Relaxed structures: P21/m MoTe2(001) on Ibam Ba2ZnAs2(010)

2 cells of MoTe2(001) on 1 of Ba2ZnAs2(010), with [100] along [001]; the film is strained by +3.4% and −1.6% in the plane and −0.5% along its normal. The learned potential PET-MAD placed the film on the substrate, for up to three pairs of terminations. DFT then relaxed up to 6 Å on each side of the interface, with the rest of the substrate held and the rest of the film rigid, and the same atoms of each slab alone.

The interface (16 As, 16 Ba, 8 Mo, 16 Te and 8 Zn atoms), relaxed in r2SCAN+rVV10:
64
Lattice="6.543 0 0 0 6.8807 0 0 0 51.2" pbc="T T F"
Ba 3.272 1.462 6.755
Ba 6.541 5.43 6.753
As 0 2.061 7.204
As 3.267 4.833 7.204
Zn 1.639 3.448 8.65
Zn 4.907 3.45 8.651
As 3.272 2.05 10.035
As 0 4.838 10.037
Ba 0 1.338 10.492
Ba 3.27 5.554 10.494
Ba 3.272 2.097 13.438
Ba 0 4.784 13.438
As 0 1.385 13.862
As 3.272 5.495 13.862
Zn 1.636 0 15.307
Zn 4.907 0 15.307
As 3.272 1.385 16.753
As 0 5.495 16.753
Ba 0 2.097 17.176
Ba 3.272 4.784 17.176
Ba 3.272 1.343 20.157
Ba 0 5.537 20.157
As 0 2.055 20.58
As 3.272 4.826 20.58
Zn 1.636 3.44 22.025
Zn 4.907 3.44 22.025
As 3.272 2.055 23.471
As 0 4.826 23.471
Ba 0 1.343 23.894
Ba 3.272 5.537 23.894
Ba 3.331 2.133 26.872
Ba 0.053 4.755 26.873
As 0.062 1.385 27.27
As 3.332 5.497 27.272
Zn 4.969 0.006 28.703
Zn 1.702 6.88 28.681
As 3.339 1.419 30.066
As 0.057 5.474 30.076
Ba 0.108 1.964 30.696
Ba 3.305 4.945 30.72
Te 4.939 3.411 33.513
Te 4.951 6.876 33.469
Te 1.729 1.7 34.046
Te 1.73 5.139 34.062
Mo 4.244 1.684 35.435
Mo 4.261 5.165 35.425
Mo 0.102 3.414 35.585
Mo 0.099 6.867 35.573
Te 2.637 3.427 36.956
Te 2.628 6.862 36.964
Te 5.939 1.697 37.528
Te 5.941 5.145 37.52
Te 2.071 1.711 40.496
Te 2.071 5.151 40.496
Te 5.311 3.429 41.106
Te 5.311 6.87 41.106
Mo 2.774 3.428 42.44
Mo 2.774 6.868 42.44
Mo 0.408 1.705 42.622
Mo 0.408 5.146 42.622
Te 4.41 1.704 43.983
Te 4.41 5.144 43.983
Te 1.122 3.426 44.565
Te 1.122 6.866 44.565

The strained slab of P21/m MoTe2(001) alone (8 Mo and 16 Te atoms), relaxed in r2SCAN+rVV10:
24
Lattice="6.543 0 0 0 6.8807 0 0 0 24" pbc="T T F"
Te 4.947 0.004 6.52
Te 4.947 3.443 6.52
Te 1.723 1.724 7.081
Te 1.723 5.164 7.078
Mo 4.26 1.724 8.461
Mo 4.26 5.164 8.461
Mo 0.097 0.001 8.638
Mo 0.097 3.446 8.639
Te 2.637 0.003 9.972
Te 2.637 3.444 9.972
Te 5.938 1.724 10.572
Te 5.935 5.164 10.574
Te 1.995 1.726 13.395
Te 1.995 5.167 13.395
Te 5.236 0.004 14.006
Te 5.236 3.445 14.006
Mo 2.698 0.003 15.339
Mo 2.698 3.443 15.339
Mo 0.332 1.721 15.521
Mo 0.332 5.161 15.521
Te 4.334 1.719 16.883
Te 4.334 5.159 16.883
Te 1.046 0.001 17.465
Te 1.046 3.441 17.465

The interface (16 As, 16 Ba, 8 Mo, 16 Te and 8 Zn atoms), relaxed in r2SCAN+rVV10:
64
Lattice="6.543 0 0 0 6.8807 0 0 0 51.2" pbc="T T F"
Ba 6.541 5.43 6.75
Ba 3.272 1.462 6.752
As 0 2.061 7.201
As 3.267 4.833 7.2
Zn 1.639 3.448 8.646
Zn 4.907 3.45 8.647
As 3.272 2.05 10.032
As 0 4.838 10.033
Ba 0 1.338 10.489
Ba 3.27 5.554 10.491
Ba 3.272 2.097 13.435
Ba 0 4.784 13.435
As 0 1.385 13.858
As 3.272 5.495 13.858
Zn 1.636 0 15.304
Zn 4.907 0 15.304
As 3.272 1.385 16.749
As 0 5.495 16.749
Ba 0 2.097 17.173
Ba 3.272 4.784 17.173
Ba 3.272 1.343 20.153
Ba 0 5.537 20.153
As 0 2.055 20.577
As 3.272 4.826 20.577
Zn 1.636 3.44 22.022
Zn 4.907 3.44 22.022
As 3.272 2.055 23.468
As 0 4.826 23.468
Ba 0 1.343 23.891
Ba 3.272 5.537 23.891
Ba 3.325 2.146 26.868
Ba 0.061 4.768 26.872
As 0.062 1.401 27.268
As 3.334 5.513 27.269
Zn 1.702 0.019 28.701
Zn 4.97 0.018 28.677
As 3.334 1.436 30.062
As 0.073 5.491 30.074
Ba 0.025 1.979 30.696
Ba 3.374 4.963 30.718
Te 1.742 0.024 33.468
Te 1.752 3.439 33.512
Te 4.965 1.729 34.047
Te 4.964 5.168 34.06
Mo 2.45 1.712 35.433
Mo 2.432 5.192 35.423
Mo 0.052 0.014 35.573
Mo 0.048 3.443 35.585
Te 4.065 0.01 36.963
Te 4.056 3.456 36.956
Te 0.758 1.726 37.527
Te 0.756 5.173 37.52
Te 4.659 1.747 40.489
Te 4.659 5.187 40.489
Te 1.406 0.021 41.105
Te 1.406 3.461 41.105
Mo 3.951 0.024 42.432
Mo 3.951 3.464 42.432
Mo 6.317 1.742 42.62
Mo 6.317 5.182 42.62
Te 2.313 1.741 43.977
Te 2.313 5.181 43.977
Te 5.599 0.023 44.563
Te 5.599 3.463 44.563

The strained slab of P21/m MoTe2(001) alone (8 Mo and 16 Te atoms), relaxed in r2SCAN+rVV10:
24
Lattice="6.543 0 0 0 6.8807 0 0 0 24" pbc="T T F"
Te 3.066 0.054 6.419
Te 3.067 3.494 6.419
Te 6.275 1.774 6.974
Te 6.276 5.214 6.976
Mo 3.749 1.773 8.366
Mo 3.748 5.214 8.365
Mo 1.368 0.053 8.522
Mo 1.369 3.493 8.522
Te 5.382 0.053 9.874
Te 5.381 3.494 9.873
Te 2.042 1.773 10.465
Te 2.041 5.214 10.465
Te 4.743 1.777 13.393
Te 4.743 5.218 13.393
Te 1.49 0.052 14.009
Te 1.49 3.492 14.009
Mo 4.035 0.054 15.336
Mo 4.035 3.494 15.336
Mo 6.401 1.773 15.524
Mo 6.401 5.213 15.524
Te 2.397 1.772 16.881
Te 2.397 5.212 16.881
Te 5.683 0.054 17.467
Te 5.683 3.494 17.467
